Relaxed point defects in AlNSiC (Pmn21)

Each is one defect in a periodic cell, named by the atoms that it adds and removes. Nearby atoms may have rearranged, and its site needn't be the most stable one. Unless it was free, the lattice is the bulk crystal's, which may come from another functional.

One interstitial N atom (Al16C16N17Si16, charge +3), loosely relaxed in r2SCAN:
65
Lattice="-6.1737 5.3464 5.0368 -6.1737 5.3464 -5.0368 -6.1737 -5.3464 5.0368" pbc="T T T"
Al -7.716 4.997 -2.614
Si -9.248 7.563 -2.526
C -9.296 2.243 -0.709
C -6.133 2.241 -0.71
C -3.086 2.262 -0.667
Si -7.714 3.177 -0.733
N -7.715 4.925 -0.723
C -9.26 7.621 -0.666
N -10.793 4.806 -0.533
Al -9.251 0.409 0.05
Al -6.181 0.409 0.05
Si -10.808 3.085 -0.019
Si -4.622 3.086 -0.02
Al -9.258 5.779 0.02
Si -10.766 8.45 0.011
Al -12.303 0.439 0.055
Al -3.128 0.438 0.055
Al -12.346 5.713 0.074
C -7.716 3.14 1.051
N -12.306 0.501 1.948
N -3.126 0.501 1.949
C -13.889 3.026 1.853
C -10.778 3.027 1.864
C -4.653 3.027 1.863
C -13.889 8.374 1.945
C -10.783 8.374 1.855
N -9.253 0.488 2.003
N -6.18 0.487 2.003
N -12.341 5.79 1.976
N -9.246 5.804 1.969
N -7.718 2.932 2.252
Si -12.292 7.497 2.447
Si -12.357 2.217 2.51
Si -9.251 7.568 2.507
Al -10.819 -0.499 2.579
Al -7.717 -0.495 2.595
Al -4.613 -0.498 2.579
Al -13.889 4.858 2.585
Al -10.797 4.869 2.582
Si -9.463 2.08 2.67
Si -5.964 2.078 2.67
Al -7.715 5.088 2.711
C -6.172 -3.084 4.371
C -12.344 2.275 4.371
N -10.811 -0.539 4.504
N -7.715 -0.54 4.502
C -9.271 2.251 4.459
C -6.16 2.252 4.458
N -16.968 4.817 4.501
N -13.889 4.821 4.512
N -10.81 4.818 4.501
N -7.716 4.808 4.556
Si -7.716 -2.271 5.026
Si -13.889 3.087 5.027
Si -10.838 3.104 5.048
Al -12.347 0.433 5.057
Al -9.259 0.366 5.111
Si -7.715 3.082 5.08
C -13.889 3.027 6.892
C -10.822 3.028 6.892
N -9.263 0.444 7.013
N -12.359 0.457 7.006
Si -12.353 2.222 7.545
Si -9.312 2.151 7.484
Al -10.808 -0.477 7.619

One interstitial N atom (Al16C16N17Si16, charge -1), loosely relaxed in r2SCAN:
65
Lattice="-6.1737 5.3464 5.0368 -6.1737 5.3464 -5.0368 -6.1737 -5.3464 5.0368" pbc="T T T"
Al -7.744 4.88 -2.518
C -6.114 2.262 -0.765
C -9.227 2.31 -0.65
C -3.08 2.304 -0.687
C -9.276 7.636 -0.677
N -7.734 4.864 -0.622
N -10.801 4.835 -0.533
Si -7.609 3.137 -0.1
Al -3.1 0.447 0.019
Al -12.366 0.451 0.027
Al -9.267 0.471 0.037
Al -6.171 0.455 0.027
Si -10.802 3.107 0.023
Si -4.624 3.099 -0.031
Al -12.348 5.78 0.039
Si -10.812 8.473 -0.033
Al -9.257 5.781 0.054
C -7.229 3.232 1.644
C -4.564 3.046 1.833
C -13.949 3.063 1.846
C -13.902 8.375 1.819
C -10.815 8.446 1.821
N -3.099 0.498 1.949
C -11.04 3.036 1.869
N -8.648 3.452 1.939
N -12.341 5.838 1.945
N -12.394 0.498 1.959
N -6.152 0.484 1.971
N -9.299 0.551 1.979
N -9.281 5.968 1.957
Si -12.329 7.567 2.443
Si -12.477 2.22 2.522
Si -6.068 2.219 2.498
Si -3.086 2.228 2.491
Al -10.761 4.878 2.532
Al -7.747 4.949 2.534
Si -9.271 7.644 2.486
Al -4.621 -0.457 2.573
Al -10.85 -0.436 2.559
Al -7.731 -0.388 2.566
Si -9.556 2.228 2.577
Al -13.893 4.902 2.559
C -6.18 -3.04 4.368
C -9.321 2.247 4.409
C -12.391 2.281 4.392
C -6.177 2.28 4.359
N -10.831 -0.509 4.493
N -7.733 -0.492 4.494
N -10.807 4.83 4.478
N -7.729 4.835 4.472
N -16.991 4.857 4.476
N -13.9 4.855 4.49
Si -7.725 -2.229 5.019
Si -13.916 3.124 5.028
Si -10.837 3.109 5.04
Si -7.746 3.097 4.981
Al -12.386 0.427 5.104
Al -9.289 0.422 5.11
C -13.902 3.122 6.891
C -10.803 3.069 6.902
N -9.281 0.493 7.026
N -12.363 0.586 7.016
Si -9.269 2.224 7.545
Si -12.361 2.284 7.545
Al -10.856 -0.452 7.58

One interstitial N atom (Al16C16N17Si16, charge -3), loosely relaxed in r2SCAN:
65
Lattice="-6.1737 5.3464 5.0368 -6.1737 5.3464 -5.0368 -6.1737 -5.3464 5.0368" pbc="T T T"
Al -7.716 4.904 -2.393
C -9.309 2.3 -0.761
C -6.123 2.298 -0.759
C -3.094 2.32 -0.696
C -9.305 7.597 -0.676
N -7.717 4.919 -0.541
N -10.712 4.798 -0.434
Al -12.297 0.479 0.045
Al -3.134 0.479 0.045
Si -10.77 3.088 -0.007
Si -4.661 3.087 -0.005
Si -10.775 8.522 0.003
Al -9.208 5.766 0.073
Si -7.717 2.571 0.183
N -7.719 0.804 0.709
C -13.889 2.843 1.794
C -10.77 8.463 1.846
C -10.787 3.025 1.863
C -4.643 3.024 1.865
N -12.284 5.911 1.885
C -13.89 8.448 1.88
N -12.311 0.462 1.969
N -3.12 0.463 1.969
C -7.716 3.091 1.976
Al -13.889 4.838 2.015
N -9.238 5.899 1.993
Al -7.717 -0.216 2.199
Si -12.327 7.615 2.44
Si -12.328 2.182 2.498
Si -3.102 2.182 2.498
Al -10.802 4.923 2.477
Si -9.246 7.648 2.477
Al -7.716 4.95 2.594
Al -10.834 -0.461 2.689
Al -4.598 -0.462 2.688
N -6.112 0.527 2.745
Si -9.262 2.272 2.668
Si -6.169 2.273 2.667
N -9.319 0.527 2.751
N -13.889 4.575 3.908
C -6.164 -3.026 4.34
C -12.3 2.25 4.36
N -16.922 4.877 4.446
N -10.857 4.877 4.447
C -9.254 2.478 4.491
C -6.177 2.477 4.491
N -7.715 4.948 4.52
N -10.897 -0.551 4.604
Al -15.242 5.724 4.597
Al -12.538 5.723 4.601
Al -9.292 0.487 4.817
Al -6.142 0.488 4.817
N -7.716 -0.528 4.922
Si -13.889 3.081 4.851
Si -7.716 -2.278 5.027
Si -10.831 3.175 5.039
Al -12.399 0.419 5.11
Si -7.716 3.236 5.094
C -13.889 3.147 6.794
N -9.321 0.564 6.922
C -10.835 3.117 6.881
N -12.368 0.552 7.03
Al -10.805 -0.423 7.513
Si -12.358 2.302 7.514
Si -9.278 2.269 7.476

One interstitial N atom (Al16C16N17Si16, charge +2, atomic moments summing to 0.7 μB), loosely relaxed in r2SCAN:
65
Lattice="-6.1737 5.3464 5.0368 -6.1737 5.3464 -5.0368 -6.1737 -5.3464 5.0368" pbc="T T T"
Al -7.715 4.933 -2.581
C -9.259 2.267 -0.687
C -6.17 2.266 -0.687
C -3.09 2.272 -0.673
N -7.715 4.915 -0.7
C -9.262 7.636 -0.679
N -10.787 4.807 -0.535
Si -7.714 3.196 -0.361
Al -12.322 0.431 0.036
Al -9.256 0.414 0.039
Al -6.175 0.413 0.039
Al -3.109 0.431 0.036
Si -10.792 3.082 -0.022
Si -4.638 3.082 -0.022
Al -9.26 5.798 0.011
Si -10.781 8.452 -0.003
Al -12.342 5.722 0.076
C -7.717 3.512 1.495
C -13.889 3.037 1.84
C -13.889 8.376 1.843
C -10.812 8.374 1.847
N -12.331 0.498 1.942
N -3.1 0.498 1.942
C -10.759 3.017 1.855
C -4.671 3.016 1.855
N -9.293 5.87 1.949
N -9.297 0.404 1.985
N -6.133 0.403 1.985
N -12.346 5.802 1.983
N -7.715 2.468 2.224
Si -12.357 2.216 2.498
Si -3.073 2.216 2.498
Si -12.34 7.532 2.467
Si -9.274 7.593 2.498
Al -10.852 -0.515 2.573
Al -7.715 -0.511 2.576
Al -4.579 -0.516 2.573
Si -9.441 2.013 2.636
Si -5.989 2.012 2.635
Al -13.889 4.868 2.581
Al -10.793 4.875 2.568
Al -7.717 5.166 2.618
C -6.167 -3.074 4.364
C -9.287 2.237 4.426
C -6.144 2.237 4.425
C -12.342 2.29 4.358
N -10.818 -0.539 4.501
N -7.715 -0.53 4.492
N -16.975 4.821 4.485
N -13.889 4.822 4.506
N -10.803 4.821 4.485
N -7.715 4.815 4.475
Si -7.716 -2.261 5.014
Al -12.345 0.451 5.048
Si -13.889 3.091 5.018
Si -10.823 3.105 5.034
Si -7.716 3.077 5.012
Al -9.263 0.375 5.112
C -13.889 3.02 6.884
C -10.793 3.026 6.885
N -12.314 0.522 6.986
N -9.259 0.455 7.02
Si -12.33 2.246 7.536
Si -9.265 2.185 7.504
Al -10.813 -0.472 7.605

One interstitial N atom (Al16C16N17Si16, charge -2, atomic moments summing to 0.7 μB), relaxed in r2SCAN:
65
Lattice="-6.1737 5.3464 5.0368 -6.1737 5.3464 -5.0368 -6.1737 -5.3464 5.0368" pbc="T T T"
Al -7.716 4.914 -2.45
C -9.27 2.316 -0.742
C -6.162 2.315 -0.741
C -3.102 2.302 -0.687
C -9.285 7.598 -0.678
N -10.705 4.793 -0.458
N -7.716 4.842 -0.525
Al -9.104 0.433 -0.279
Al -6.329 0.433 -0.274
Al -12.305 0.469 0.036
Al -3.127 0.468 0.037
Si -10.779 3.09 -0.006
Si -7.716 3.064 -0.016
Si -4.652 3.089 -0.006
Si -10.776 8.515 -0.004
Al -9.238 5.78 0.084
N -7.719 0.457 0.862
C -13.889 2.944 1.788
N -12.316 5.895 1.844
C -10.778 8.442 1.845
C -10.802 3.041 1.857
C -7.715 3.048 1.87
C -4.629 3.04 1.857
C -13.889 8.446 1.874
N -12.343 0.481 1.966
N -3.089 0.481 1.966
N -9.25 5.862 1.993
Al -13.889 4.879 2.179
Si -12.333 7.597 2.433
Al -7.716 -0.363 2.506
Si -12.338 2.209 2.49
Si -3.093 2.209 2.49
Al -10.829 4.919 2.492
Si -9.251 7.612 2.489
Si -9.272 2.275 2.618
Si -6.16 2.275 2.618
Al -7.716 4.91 2.589
Al -10.854 -0.461 2.663
Al -4.578 -0.462 2.663
N -9.374 0.553 2.691
N -6.058 0.552 2.687
N -13.889 4.633 4.03
C -6.156 -3.045 4.35
C -12.32 2.251 4.359
C -9.25 2.482 4.457
C -6.182 2.481 4.457
N -16.912 4.887 4.463
N -10.868 4.888 4.464
N -7.716 4.934 4.507
N -10.901 -0.554 4.579
N -7.716 -0.544 4.609
Al -9.3 0.494 4.791
Al -6.133 0.494 4.792
Si -13.889 3.088 4.921
Si -7.716 -2.261 4.996
Si -10.829 3.169 5.033
Al -12.368 0.434 5.121
Si -7.716 3.225 5.078
C -13.889 3.064 6.838
N -9.289 0.548 6.881
C -10.827 3.095 6.881
N -12.356 0.516 7.03
Al -10.777 -0.428 7.528
Si -12.354 2.266 7.525
Si -9.272 2.25 7.468

One interstitial C atom (Al16C17N16Si16, charge +2), loosely relaxed in r2SCAN:
65
Lattice="-6.1737 5.3464 5.0368 -6.1737 5.3464 -5.0368 -6.1737 -5.3464 5.0368" pbc="T T T"
Al -7.721 4.897 -2.499
C -9.265 2.324 -0.693
C -6.17 2.281 -0.668
C -3.077 2.269 -0.66
C -9.348 7.645 -0.669
N -10.804 4.868 -0.565
N -7.713 4.852 -0.565
Si -10.789 3.153 -0.07
Al -3.071 0.449 0.047
Al -9.322 0.522 0.049
Si -7.716 3.1 -0.033
Si -4.613 3.066 -0.017
Al -12.346 5.802 0.049
Al -9.265 5.798 0.045
Si -10.868 8.459 -0.013
Al -6.19 0.446 0.058
C -10.764 3.079 1.8
C -7.703 3.066 1.828
C -4.623 3.056 1.842
C -13.884 8.402 1.845
N -12.35 0.468 1.888
C -13.871 3.047 1.862
C -10.811 8.399 1.85
N -9.273 0.523 1.976
N -6.178 0.507 1.972
N -3.086 0.51 1.974
N -12.35 5.849 1.98
N -9.264 5.851 1.968
Si -12.291 2.185 2.199
Si -9.229 2.248 2.484
Si -6.167 2.243 2.493
Si -3.094 2.236 2.497
Al -10.809 4.911 2.542
Si -12.349 7.58 2.506
Si -9.293 7.563 2.525
Al -10.801 -0.453 2.553
Al -7.723 -0.403 2.59
Al -4.635 -0.424 2.559
Al -13.895 4.915 2.556
Al -7.735 4.897 2.559
C -11.779 1.937 4.114
C -6.167 -3.041 4.352
C -9.161 2.293 4.356
C -6.18 2.288 4.357
N -10.761 -0.561 4.483
N -7.71 -0.5 4.5
C -12.844 2.474 4.477
N -16.985 4.842 4.48
N -10.81 4.817 4.482
N -7.724 4.839 4.472
N -13.961 4.913 4.503
Al -6.184 -4.919 5.004
Si -7.718 -2.223 4.998
Si -7.665 3.121 5.022
Al -9.243 0.437 5.081
Si -10.559 3.181 5.07
Si -14.247 3.31 5.148
Al -12.31 0.205 5.15
C -13.933 3.084 6.931
C -10.8 3.054 6.869
N -12.348 0.509 7
N -9.262 0.504 7.001
Si -12.355 2.243 7.516
Si -9.243 2.226 7.528
Al -10.787 -0.452 7.602

One interstitial C atom (Al16C17N16Si16, charge +4), loosely relaxed in r2SCAN:
65
Lattice="-6.1737 5.3464 5.0368 -6.1737 5.3464 -5.0368 -6.1737 -5.3464 5.0368" pbc="T T T"
Al -7.727 4.93 -2.524
C -9.259 2.272 -0.751
C -6.167 2.289 -0.693
C -3.086 2.306 -0.694
C -9.259 7.668 -0.7
N -10.801 4.861 -0.589
N -7.717 4.862 -0.589
Si -10.8 3.128 -0.284
Si -7.721 3.129 -0.273
Si -4.627 3.117 -0.051
Al -12.329 0.45 0.02
Al -9.258 0.43 -0.017
Al -6.189 0.451 0.02
Al -3.084 0.474 0.038
Al -12.357 5.786 0.024
Al -9.259 5.838 0.001
Si -10.793 8.484 -0.039
C -9.28 3.393 1.696
C -13.874 3.079 1.816
C -4.642 3.079 1.816
C -10.596 3.17 1.778
C -7.957 3.182 1.768
C -13.886 8.42 1.83
C -10.82 8.395 1.816
N -9.257 0.406 1.95
N -12.314 0.541 1.944
N -6.201 0.539 1.946
N -3.085 0.534 1.947
N -12.358 5.856 1.942
N -9.26 5.916 1.942
Al -4.613 -0.419 2.512
Si -12.476 2.18 2.535
Si -6.027 2.172 2.541
Si -3.083 2.25 2.485
Si -12.354 7.589 2.459
Si -9.259 7.635 2.476
Al -10.841 -0.508 2.558
Al -7.675 -0.511 2.558
Al -13.888 4.914 2.559
Al -10.807 5.102 2.617
Al -7.714 5.095 2.612
Si -9.25 1.867 2.762
C -6.18 -3.059 4.341
C -12.33 2.306 4.338
C -6.186 2.306 4.34
N -10.808 -0.507 4.468
N -7.71 -0.507 4.468
C -9.258 2.246 4.461
N -16.98 4.852 4.474
N -13.884 4.852 4.474
N -10.798 4.852 4.48
N -7.72 4.852 4.478
Si -7.718 -2.23 4.987
Si -13.896 3.135 4.997
Si -10.822 3.137 5.019
Si -7.695 3.138 5.019
Al -12.335 0.44 5.06
Al -9.259 0.361 5.129
C -13.872 3.047 6.851
C -10.805 3.071 6.867
N -12.335 0.507 6.979
N -9.259 0.491 7.005
Si -12.339 2.24 7.493
Si -9.258 2.216 7.462
Al -10.805 -0.432 7.596

One interstitial C atom (Al16C17N16Si16, charge -2), loosely relaxed in r2SCAN:
65
Lattice="-6.1737 5.3464 5.0368 -6.1737 5.3464 -5.0368 -6.1737 -5.3464 5.0368" pbc="T T T"
N -6.175 5.265 -3.559
Al -7.688 4.89 -2.471
Si -9.221 7.574 -2.537
C -9.286 2.269 -0.661
C -6.171 2.286 -0.678
C -3.056 2.27 -0.662
C -9.233 7.633 -0.669
N -10.814 4.858 -0.56
N -7.801 4.758 -0.482
Al -9.32 0.439 0.033
Al -6.173 0.449 0.042
Al -3.024 0.439 0.033
Si -10.812 3.119 -0.021
Si -7.735 3.072 -0.004
Si -4.608 3.073 -0.005
Al -12.344 5.795 0.048
Al -9.261 5.786 0.04
Si -10.793 8.463 -0.032
C -7.716 2.993 1.849
C -4.628 2.992 1.848
C -13.909 3.145 1.84
C -10.781 3.146 1.838
C -13.927 8.357 1.85
C -10.764 8.357 1.85
N -9.281 0.498 1.957
N -6.172 0.484 1.97
N -3.064 0.499 1.957
N -12.345 5.854 1.976
N -9.246 5.861 1.951
Al -7.709 4.875 2.437
Si -9.296 2.227 2.5
Si -6.172 2.21 2.505
Si -12.346 7.597 2.487
Si -9.245 7.57 2.509
Al -10.832 -0.457 2.564
Al -7.733 -0.431 2.562
Al -4.611 -0.432 2.561
Si -12.345 2.47 2.629
Al -13.918 4.951 2.572
Al -10.773 4.951 2.572
C -12.345 0.745 2.712
C -6.173 -3.043 4.337
N -16.93 4.793 4.337
N -7.763 4.792 4.337
C -9.284 2.287 4.368
C -6.172 2.284 4.372
N -7.702 -0.487 4.478
C -12.346 2.512 4.492
N -13.921 4.894 4.5
N -10.771 4.895 4.5
N -10.718 -0.587 4.557
Al -12.346 0.473 4.702
Al -6.173 -4.967 4.822
Si -7.705 -2.226 5.017
Si -7.725 3.117 5.005
Al -9.257 0.44 5.077
Si -13.909 3.172 5.065
Si -10.783 3.173 5.063
C -13.906 3.079 6.914
C -10.784 3.078 6.912
N -12.345 0.514 6.95
N -9.271 0.514 6.988
Al -10.808 -0.472 7.473
Si -12.345 2.232 7.491
Si -9.272 2.223 7.547

One interstitial C atom (Al16C17N16Si16, charge -4), loosely relaxed in r2SCAN:
65
Lattice="-6.1737 5.3464 5.0368 -6.1737 5.3464 -5.0368 -6.1737 -5.3464 5.0368" pbc="T T T"
Al -7.745 4.825 -2.523
C -9.258 2.239 -0.746
C -6.175 2.316 -0.681
N -10.864 4.869 -0.669
N -7.653 4.867 -0.669
C -3.086 2.385 -0.63
C -9.259 7.592 -0.648
Al -3.086 0.464 -0.057
Al -9.26 0.464 0.017
Al -6.153 0.465 -0.009
Si -4.65 3.131 -0.013
Al -12.315 5.779 0.037
Si -10.781 8.454 0.001
Si -10.68 3.193 0.135
Si -7.837 3.192 0.135
Al -9.259 5.647 0.183
C -9.259 3.991 1.221
C -13.895 8.34 1.791
N -12.438 0.431 1.917
N -6.081 0.43 1.916
N -3.086 0.48 1.909
N -9.26 0.552 1.926
C -11.09 2.853 1.937
C -7.429 2.852 1.937
C -13.946 3.045 1.857
C -4.573 3.044 1.857
C -10.819 8.509 1.86
N -12.304 5.836 1.956
N -9.261 6.153 2.123
Si -9.259 2.439 2.355
Al -10.664 4.801 2.426
Al -7.856 4.801 2.425
Al -4.6 -0.522 2.514
Al -10.828 -0.346 2.532
Al -7.691 -0.346 2.532
Si -12.516 2.123 2.542
Si -6.002 2.122 2.542
Si -3.085 2.204 2.505
Al -13.859 4.884 2.535
Si -12.323 7.586 2.501
Si -9.26 7.768 2.557
C -9.259 2.319 4.287
C -6.168 -3.03 4.356
C -12.401 2.262 4.402
C -6.117 2.263 4.402
N -10.796 4.83 4.434
N -7.722 4.831 4.433
N -10.809 -0.468 4.478
N -7.71 -0.468 4.478
N -16.979 4.839 4.461
N -13.887 4.839 4.461
Si -10.809 3.1 4.948
Si -7.709 3.101 4.948
Al -6.192 -4.88 5.027
Si -7.695 -2.215 5.023
Al -9.259 0.478 5.023
Si -13.911 3.108 5.037
Al -12.378 0.432 5.074
C -10.797 2.993 6.828
N -9.26 0.456 6.95
C -13.873 3.161 6.896
N -12.389 0.49 6.993
Si -12.369 2.24 7.538
Si -9.259 2.183 7.502
Al -10.834 -0.463 7.572

One interstitial C atom (Al16C17N16Si16, charge +1, atomic moments summing to 0.5 μB), loosely relaxed in r2SCAN:
65
Lattice="-6.1737 5.3464 5.0368 -6.1737 5.3464 -5.0368 -6.1737 -5.3464 5.0368" pbc="T T T"
Al -7.718 4.906 -2.479
C -9.266 2.292 -0.678
C -6.176 2.27 -0.664
C -3.083 2.296 -0.67
C -9.412 7.653 -0.663
N -7.743 4.808 -0.554
N -10.809 4.856 -0.555
Si -10.797 3.135 -0.051
Al -9.293 0.479 0.05
Si -7.723 3.084 -0.022
Si -4.629 3.085 -0.02
Al -12.348 5.806 0.046
Al -9.274 5.804 0.039
Si -10.878 8.477 -0.012
Al -6.174 0.428 0.055
Al -3.054 0.48 0.05
C -13.895 3.057 1.844
C -10.789 3.067 1.83
C -7.707 3.063 1.835
C -4.636 3.064 1.837
N -12.348 0.472 1.9
C -13.88 8.412 1.853
C -10.816 8.413 1.856
N -9.268 0.52 1.98
N -6.174 0.503 1.974
N -3.08 0.519 1.98
N -12.347 5.853 1.979
N -9.263 5.857 1.967
Si -12.336 2.174 2.311
Si -9.231 2.248 2.505
Si -6.172 2.242 2.497
Si -3.113 2.245 2.511
Si -12.349 7.585 2.51
Si -9.285 7.578 2.51
Al -10.804 -0.438 2.562
Al -7.721 -0.42 2.574
Al -4.627 -0.423 2.567
Al -13.889 4.907 2.555
Al -10.804 4.912 2.553
Al -7.727 4.904 2.554
C -11.699 2.148 4.207
C -6.172 -3.034 4.34
C -12.993 2.118 4.277
C -9.106 2.304 4.369
C -6.172 2.292 4.359
N -10.788 -0.53 4.488
N -7.713 -0.494 4.49
N -16.987 4.858 4.478
N -13.924 4.855 4.495
N -10.768 4.862 4.492
N -7.708 4.856 4.477
Al -6.174 -4.896 5.021
Si -7.72 -2.216 4.995
Si -7.642 3.128 5.023
Al -12.357 0.279 5.102
Al -9.248 0.457 5.077
Si -14.178 3.201 5.082
Si -10.517 3.204 5.062
C -13.92 3.072 6.896
C -10.779 3.068 6.878
N -12.348 0.516 6.983
N -9.257 0.505 7.003
Si -9.238 2.229 7.538
Si -12.348 2.252 7.497
Al -10.795 -0.443 7.592

One interstitial C atom (Al16C17N16Si16, charge +3, atomic moments summing to 0.6 μB), loosely relaxed in r2SCAN:
65
Lattice="-6.1737 5.3464 5.0368 -6.1737 5.3464 -5.0368 -6.1737 -5.3464 5.0368" pbc="T T T"
Al -7.724 4.928 -2.514
C -9.259 2.269 -0.746
C -6.169 2.288 -0.689
C -3.085 2.31 -0.683
C -9.259 7.65 -0.691
N -10.807 4.857 -0.583
N -7.712 4.857 -0.583
Si -10.798 3.128 -0.214
Si -7.72 3.128 -0.211
Al -12.331 0.447 0.022
Al -9.259 0.427 -0.007
Al -6.188 0.447 0.022
Al -3.085 0.47 0.034
Si -4.63 3.118 -0.043
Al -12.356 5.79 0.022
Al -9.259 5.807 0.021
Si -10.795 8.473 -0.039
C -9.267 3.5 1.529
C -13.865 3.072 1.824
C -10.608 3.111 1.798
C -7.92 3.116 1.794
C -4.653 3.072 1.823
C -13.885 8.417 1.832
C -10.816 8.399 1.821
N -12.319 0.533 1.946
N -6.2 0.533 1.947
N -3.086 0.527 1.946
N -12.354 5.855 1.944
N -9.259 0.427 1.953
N -9.259 5.919 1.962
Al -4.62 -0.419 2.522
Si -12.416 2.195 2.526
Si -6.098 2.193 2.528
Si -3.085 2.244 2.49
Si -12.351 7.59 2.467
Si -9.259 7.638 2.488
Al -10.833 -0.494 2.555
Al -7.685 -0.495 2.555
Al -13.889 4.911 2.553
Al -10.807 5.061 2.601
Al -7.712 5.059 2.599
Si -9.256 1.954 2.687
C -6.176 -3.059 4.347
C -12.331 2.305 4.345
C -6.187 2.305 4.345
C -9.259 2.263 4.426
N -10.808 -0.505 4.469
N -7.711 -0.505 4.469
N -16.979 4.848 4.471
N -13.887 4.848 4.471
N -10.8 4.849 4.475
N -7.718 4.849 4.475
Si -7.715 -2.228 4.995
Si -13.896 3.126 4.997
Si -10.816 3.131 5.017
Si -7.702 3.131 5.018
Al -12.337 0.444 5.059
Al -9.259 0.386 5.104
C -13.875 3.053 6.857
C -10.807 3.071 6.868
N -12.338 0.507 6.981
N -9.259 0.496 6.994
Si -12.341 2.242 7.503
Si -9.259 2.224 7.47
Al -10.803 -0.435 7.589

One interstitial C atom (Al16C17N16Si16, charge -1, atomic moments summing to 0.5 μB), loosely relaxed in r2SCAN:
65
Lattice="-6.1737 5.3464 5.0368 -6.1737 5.3464 -5.0368 -6.1737 -5.3464 5.0368" pbc="T T T"
N -6.173 5.292 -3.527
Si -9.23 7.579 -2.537
Al -7.733 4.823 -2.449
C -9.282 2.276 -0.663
C -6.172 2.291 -0.681
C -3.062 2.276 -0.663
C -9.233 7.635 -0.671
N -10.812 4.859 -0.558
N -7.788 4.776 -0.501
Al -9.309 0.443 0.035
Al -3.036 0.443 0.035
Al -6.172 0.451 0.04
Si -10.81 3.124 -0.026
Si -7.731 3.076 -0.006
Si -4.614 3.075 -0.007
Al -12.346 5.794 0.047
Al -9.265 5.792 0.042
Si -10.792 8.455 -0.039
C -7.716 3 1.844
C -4.627 3 1.844
C -13.915 3.139 1.838
C -10.775 3.14 1.838
C -13.924 8.343 1.841
C -10.767 8.343 1.84
N -9.291 0.496 1.966
N -6.172 0.49 1.967
N -3.053 0.496 1.966
N -12.346 5.846 1.977
N -9.244 5.858 1.951
Si -9.287 2.232 2.5
Si -6.172 2.214 2.501
Al -7.71 4.877 2.451
Si -12.345 7.58 2.486
Si -9.24 7.565 2.507
Al -10.784 -0.523 2.588
Al -7.725 -0.43 2.561
Al -4.619 -0.43 2.561
Si -12.345 2.514 2.617
Al -13.921 4.952 2.573
Al -10.77 4.952 2.574
C -12.346 0.752 2.652
C -6.172 -3.044 4.34
C -9.284 2.289 4.365
C -6.172 2.285 4.367
N -16.937 4.801 4.363
N -7.755 4.801 4.363
N -10.73 -0.57 4.535
N -7.705 -0.487 4.478
C -12.346 2.498 4.477
N -13.919 4.892 4.5
N -10.773 4.891 4.501
Al -6.172 -4.958 4.809
Al -12.346 0.479 4.759
Si -7.707 -2.222 5.01
Si -7.725 3.109 4.998
Al -9.252 0.446 5.079
Si -13.909 3.173 5.062
Si -10.783 3.172 5.063
N -12.346 0.513 6.944
C -13.905 3.079 6.91
C -10.786 3.079 6.91
N -9.274 0.511 6.988
Al -10.808 -0.469 7.487
Si -12.346 2.236 7.491
Si -9.278 2.218 7.543

One interstitial C atom (Al16C17N16Si16, charge -3, atomic moments summing to 0.6 μB), loosely relaxed in r2SCAN:
65
Lattice="-6.1737 5.3464 5.0368 -6.1737 5.3464 -5.0368 -6.1737 -5.3464 5.0368" pbc="T T T"
Al -7.745 4.839 -2.506
C -9.259 2.235 -0.744
C -6.167 2.303 -0.695
C -3.085 2.372 -0.643
N -10.842 4.837 -0.625
N -7.674 4.836 -0.627
C -9.259 7.582 -0.646
Al -9.259 0.45 0.015
Al -6.156 0.457 0.002
Al -3.086 0.466 -0.026
Si -4.642 3.131 -0.016
Al -12.316 5.776 0.039
Si -10.783 8.451 -0.009
Si -10.736 3.129 0.066
Si -7.78 3.128 0.063
Al -9.258 5.63 0.193
C -9.254 3.91 1.336
C -13.895 8.354 1.795
N -12.428 0.453 1.934
N -6.091 0.454 1.935
N -3.086 0.483 1.925
N -9.26 0.561 1.928
C -11.093 2.912 1.882
C -7.428 2.913 1.879
C -13.955 3.052 1.851
C -4.565 3.052 1.851
C -10.82 8.506 1.851
N -12.309 5.843 1.957
N -9.261 6.143 2.085
Si -9.262 2.401 2.369
Al -4.6 -0.507 2.532
Al -10.827 -0.352 2.534
Al -7.693 -0.352 2.534
Si -12.509 2.159 2.524
Si -6.012 2.16 2.524
Si -3.086 2.208 2.511
Al -10.685 4.842 2.476
Al -7.834 4.845 2.476
Al -13.866 4.89 2.533
Si -12.324 7.588 2.486
Si -9.26 7.764 2.542
C -6.177 -3.043 4.342
C -9.259 2.318 4.284
C -12.392 2.263 4.385
C -6.127 2.264 4.384
N -10.795 4.834 4.444
N -7.724 4.834 4.444
N -10.81 -0.473 4.475
N -7.708 -0.473 4.475
N -16.979 4.838 4.46
N -13.887 4.838 4.461
Al -6.189 -4.889 5.039
Si -7.702 -2.216 5.021
Al -9.259 0.474 5.025
Si -13.909 3.104 5.028
Si -10.81 3.101 4.954
Si -7.709 3.101 4.953
Al -12.376 0.429 5.075
C -10.797 3.009 6.832
N -9.259 0.468 6.948
C -13.872 3.159 6.888
N -12.384 0.498 6.993
Si -12.368 2.242 7.523
Si -9.259 2.188 7.495
Al -10.827 -0.456 7.569
